Trigonal NiPd2Pt3Sb6 from first principles

NiPd2Pt3Sb6 was modelled from NiPtBi2 (P-3m1; itself a constructed crystal) by replacing Bi by Sb, then replacing 66.7% of the Ni by Pd in an ordered pattern.

How was it computed?
The DFT code relaxed the cell in r2SCAN, with the DFT code's soft PAW datasets, plane waves to 500 eV, Gaussian smearing of 0.1 eV. A copy was also relaxed with PBEsol and the machine-learned potential MACE-MPA-0.

Computing times, on virtual CPUs of a shared AMD EPYC server
Method | k-points | One run
r2SCAN | 6×6×6 | 2.5 min on 1 CPU
PBEsol | 6×6×6 | 83 s on 1 CPU
r2SCAN+rVV10 | 6×6×6 | 79 s on 1 CPU
MACE-MPA-0 | n/a | under 1 s on 1 CPU
PBEsol+DMFT (w2dynamics) | 6×6×6 | not given
One run is the wall time to compute the 12-atom cell from scratch, at fixed geometry with those k-points, plus any analysis of its bands, orbitals and charges, which differs between methods. DMFT's k-points and times are for primitive cells, which can have fewer atoms, and one run covers its bands and all the iterations of its loop.

The properties listed below are for a state with no moment on Ni. The density of states is a broadened average over interpolated bands, and can be 20% or more from the value at the Fermi level itself.

Where are the atoms?
The crystal is trigonal (R-3). Its primitive cell in extended XYZ format, in Å:
12
Lattice="4.1211 0 5.5008 -2.0606 3.569 5.5008 -2.0606 -3.569 5.5008" pbc="T T T"
Pd 0 0 16.484
Pd 0 0 5.519
Ni 0 0 11.002
Pt 0 0 2.75
Pt 0 0 8.292
Pt 0 0 13.711
Sb -2.101 -1.171 6.867
Sb 0.036 2.405 6.867
Sb 2.065 -1.233 6.867
Sb -0.004 -2.336 9.635
Sb 2.025 1.164 9.635
Sb -2.021 1.171 9.635

What does the calculation predict?
Method | Formation energy (eV/atom) | Volume per atom (Å³) | Bulk modulus (GPa) | Density of states within 0.4 eV of E_F (states/eV per atom)
r2SCAN | −0.402 | 20.23 | n/a | 0.49
PBEsol | −0.408 | 19.86 | 131 | 0.51
MACE-MPA-0 | −0.428 | 20.75 | 111 | n/a

It has no band gap in r2SCAN. Dynamical mean-field theory (PBEsol+DMFT in w2dynamics; U = 8.5 eV and J = 0.93 eV on Ni d; U = 5.1 eV and J = 0.7 eV on Pd d; a static U of 2 eV on Sb p) describes the paramagnet at 600 K. Such results depend on U and J, and some true Mott insulators stay metals. The paramagnet is a Fermi liquid. It has a mass enhancement of 1.1 and no large unscreened d moment.

What is known of its stability?
At 0 K, r2SCAN finds no imaginary vibration at the zone centre. Its r2SCAN energy of mixing from NiPtSb2 and PdPtSb2 in the P-3m1 structure is +13 meV/atom.